Relaxed structures: Fm-3m NaCl(100) on Pnma CuSbS2(001)

3 cells of NaCl(100) on 2 of CuSbS2(001), with [011] along [010]; the film is strained by +2.6% and −4.0% in the plane and +0.4% along its normal. The learned potential PET-MAD placed the film on the substrate, for up to three pairs of terminations. DFT then relaxed up to 6 Å on each side of the interface, with the rest of the substrate held and the rest of the film rigid, and the same atoms of each slab alone.

The interface (21 Cl, 16 Cu, 21 Na, 32 S and 16 Sb atoms), relaxed in r2SCAN+rVV10:
106
Lattice="3.7688 0 0 0 12.0849 0 0 0 60.48" pbc="T T F"
Sb 0.948 4.495 6.984
Sb 0.948 10.537 6.984
S 0.947 0.781 7.363
S 0.947 6.824 7.363
Cu 2.834 1.495 8.431
Cu 2.834 7.538 8.431
S 2.831 3.757 8.56
S 2.831 9.799 8.56
S 2.822 0.765 10.596
S 2.822 6.808 10.596
Cu 2.826 4.528 10.695
Cu 2.826 10.571 10.695
S 0.942 3.773 11.754
S 0.942 9.816 11.754
Sb 0.942 1.37 12.238
Sb 0.942 7.412 12.238
Sb 2.827 4.672 14.071
Sb 2.827 10.715 14.071
S 2.827 2.269 14.555
S 2.827 8.311 14.555
Cu 0.942 1.515 15.639
Cu 0.942 7.557 15.639
S 0.942 5.284 15.725
S 0.942 11.327 15.725
S 0.942 2.263 17.792
S 0.942 8.305 17.792
Cu 0.942 4.536 17.878
Cu 0.942 10.579 17.878
S 2.827 5.29 18.961
S 2.827 11.333 18.961
Sb 2.827 1.651 19.446
Sb 2.827 7.694 19.446
Sb 0.942 4.391 21.279
Sb 0.942 10.434 21.279
S 0.942 0.752 21.763
S 0.942 6.795 21.763
Cu 2.827 1.506 22.846
Cu 2.827 7.549 22.846
S 2.827 3.78 22.933
S 2.827 9.822 22.933
S 2.827 0.758 24.999
S 2.827 6.801 24.999
Cu 2.827 4.528 25.085
Cu 2.827 10.57 25.085
S 0.942 3.773 26.169
S 0.942 9.816 26.169
Sb 0.942 1.37 26.653
Sb 0.942 7.412 26.653
Sb 2.827 4.672 28.486
Sb 2.827 10.715 28.486
S 2.827 2.269 28.971
S 2.827 8.311 28.971
Cu 0.942 1.473 30.012
S 0.942 5.295 30.124
Cu 0.942 7.573 30.076
S 0.942 11.295 30.164
S 0.932 2.28 32.131
S 0.934 8.383 32.196
Cu 0.934 4.536 32.259
Cu 0.935 10.646 32.39
S 2.818 5.221 33.304
S 2.819 11.353 33.491
Sb 2.816 1.648 33.725
Sb 2.818 7.548 33.713
Cl 0.919 1.327 36.633
Na 2.801 11.296 36.559
Na 2.8 3.439 36.727
Cl 0.916 9.322 36.727
Cl 0.915 5.408 36.777
Na 2.799 7.367 36.965
Na 0.909 1.305 39.475
Cl 2.793 3.321 39.512
Na 0.909 5.338 39.541
Na 0.909 9.404 39.514
Cl 2.794 11.399 39.472
Cl 2.793 7.37 39.618
Cl 0.906 1.32 42.319
Na 2.791 3.334 42.319
Cl 0.906 5.348 42.319
Na 2.791 7.363 42.319
Cl 0.906 9.377 42.319
Na 2.791 11.391 42.319
Na 0.906 1.32 45.107
Cl 2.791 3.334 45.107
Na 0.906 5.348 45.107
Cl 2.791 7.363 45.107
Na 0.906 9.377 45.107
Cl 2.791 11.391 45.107
Cl 0.906 1.32 47.894
Na 2.791 3.334 47.894
Cl 0.906 5.348 47.894
Na 2.791 7.363 47.894
Cl 0.906 9.377 47.894
Na 2.791 11.391 47.894
Na 0.918 1.324 50.697
Cl 2.794 3.333 50.668
Na 0.918 5.352 50.697
Cl 2.794 7.362 50.668
Na 0.918 9.381 50.697
Cl 2.794 11.39 50.668
Na 2.795 3.332 53.411
Na 2.795 7.36 53.411
Na 2.795 11.389 53.411
Cl 0.909 1.317 53.52
Cl 0.909 5.345 53.52
Cl 0.909 9.373 53.52

The strained slab of Fm-3m NaCl(100) alone (21 Cl and 21 Na atoms), relaxed in r2SCAN+rVV10:
42
Lattice="3.7688 0 0 0 12.0849 0 0 0 30.24" pbc="T T F"
Cl 0.908 1.303 6.714
Cl 0.906 5.332 6.71
Cl 0.903 9.362 6.708
Na 2.791 3.311 6.818
Na 2.788 7.344 6.824
Na 2.799 11.373 6.826
Na 0.898 1.312 9.528
Na 0.901 5.34 9.524
Na 0.888 9.369 9.526
Cl 2.783 3.327 9.555
Cl 2.779 7.355 9.558
Cl 2.776 11.382 9.561
Cl 0.895 1.315 12.331
Na 2.78 3.329 12.331
Cl 0.895 5.343 12.331
Na 2.78 7.358 12.331
Cl 0.895 9.372 12.331
Na 2.78 11.386 12.331
Na 0.895 1.315 15.118
Cl 2.78 3.329 15.118
Na 0.895 5.343 15.118
Cl 2.78 7.358 15.118
Na 0.895 9.372 15.118
Cl 2.78 11.386 15.118
Cl 0.895 1.315 17.906
Na 2.78 3.329 17.906
Cl 0.895 5.343 17.906
Na 2.78 7.358 17.906
Cl 0.895 9.372 17.906
Na 2.78 11.386 17.906
Na 0.907 1.319 20.709
Cl 2.783 3.328 20.679
Na 0.907 5.347 20.709
Cl 2.783 7.357 20.679
Na 0.907 9.376 20.709
Cl 2.783 11.385 20.679
Na 2.784 3.327 23.423
Na 2.784 7.355 23.423
Na 2.784 11.384 23.423
Cl 0.898 1.312 23.532
Cl 0.898 5.34 23.532
Cl 0.898 9.368 23.532

The interface (21 Cl, 16 Cu, 21 Na, 32 S and 16 Sb atoms), relaxed in r2SCAN+rVV10:
106
Lattice="3.7688 0 0 0 12.0849 0 0 0 60.48" pbc="T T F"
S 0.941 2.344 7.014
S 0.941 8.387 7.014
Cu 0.945 4.447 7.68
Cu 0.945 10.49 7.68
S 2.829 5.472 8.106
S 2.829 11.514 8.106
Sb 2.827 1.809 8.657
Sb 2.827 7.851 8.657
Sb 0.94 4.441 10.639
Sb 0.94 10.484 10.639
S 0.942 0.787 11.099
S 0.942 6.83 11.099
Cu 2.827 1.506 12.165
Cu 2.827 7.549 12.165
S 2.827 3.78 12.251
S 2.827 9.822 12.251
S 2.827 0.758 14.318
S 2.827 6.801 14.318
Cu 2.827 4.528 14.404
Cu 2.827 10.57 14.404
S 0.942 3.773 15.487
S 0.942 9.816 15.487
Sb 0.942 1.37 15.972
Sb 0.942 7.412 15.972
Sb 2.827 4.672 17.805
Sb 2.827 10.715 17.805
S 2.827 2.269 18.289
S 2.827 8.311 18.289
Cu 0.942 1.515 19.372
Cu 0.942 7.557 19.372
S 0.942 5.284 19.459
S 0.942 11.327 19.459
S 0.942 2.263 21.525
S 0.942 8.305 21.525
Cu 0.942 4.536 21.611
Cu 0.942 10.579 21.611
S 2.827 5.29 22.695
S 2.827 11.333 22.695
Sb 2.827 1.651 23.179
Sb 2.827 7.694 23.179
Sb 0.942 4.391 25.012
Sb 0.942 10.434 25.012
S 0.942 0.752 25.496
S 0.942 6.795 25.496
Cu 2.827 1.506 26.58
Cu 2.827 7.549 26.58
S 2.827 3.78 26.666
S 2.827 9.822 26.666
S 2.827 0.758 28.733
S 2.827 6.801 28.733
Cu 2.827 4.528 28.819
Cu 2.827 10.57 28.819
S 0.942 3.831 29.919
S 0.942 9.843 29.872
Sb 0.942 1.465 30.352
Sb 0.942 7.449 30.369
Sb 2.828 10.851 32.21
Sb 2.827 4.796 32.456
S 2.829 8.458 32.715
Cu 0.944 1.436 33.122
S 2.829 2.525 33.312
Cu 0.944 7.608 33.459
S 0.943 11.386 33.824
S 0.943 5.476 34.014
Cl 2.82 8.416 36.56
Cl 2.821 0.409 36.672
Na 0.937 2.424 36.74
Na 0.936 10.462 36.711
Cl 2.821 4.41 36.803
Na 0.936 6.403 36.843
Na 2.822 0.389 39.476
Cl 0.938 2.389 39.521
Na 2.822 4.401 39.532
Cl 0.938 6.449 39.538
Na 2.822 8.451 39.468
Cl 0.938 10.447 39.472
Cl 2.823 0.385 42.294
Na 0.938 2.4 42.294
Cl 2.823 4.414 42.294
Na 0.938 6.428 42.294
Cl 2.823 8.442 42.294
Na 0.938 10.456 42.294
Na 2.823 0.385 45.082
Cl 0.938 2.4 45.082
Na 2.823 4.414 45.082
Cl 0.938 6.428 45.082
Na 2.823 8.442 45.082
Cl 0.938 10.456 45.082
Cl 2.823 0.385 47.869
Na 0.938 2.4 47.869
Cl 2.823 4.414 47.869
Na 0.938 6.428 47.869
Cl 2.823 8.442 47.869
Na 0.938 10.456 47.869
Cl 0.942 2.399 50.643
Cl 0.942 6.427 50.643
Cl 0.942 10.455 50.643
Na 2.834 0.389 50.673
Na 2.834 4.418 50.673
Na 2.834 8.446 50.673
Na 0.942 2.397 53.386
Na 0.942 6.426 53.386
Na 0.942 10.454 53.386
Cl 2.826 0.382 53.495
Cl 2.826 4.41 53.495
Cl 2.826 8.438 53.495
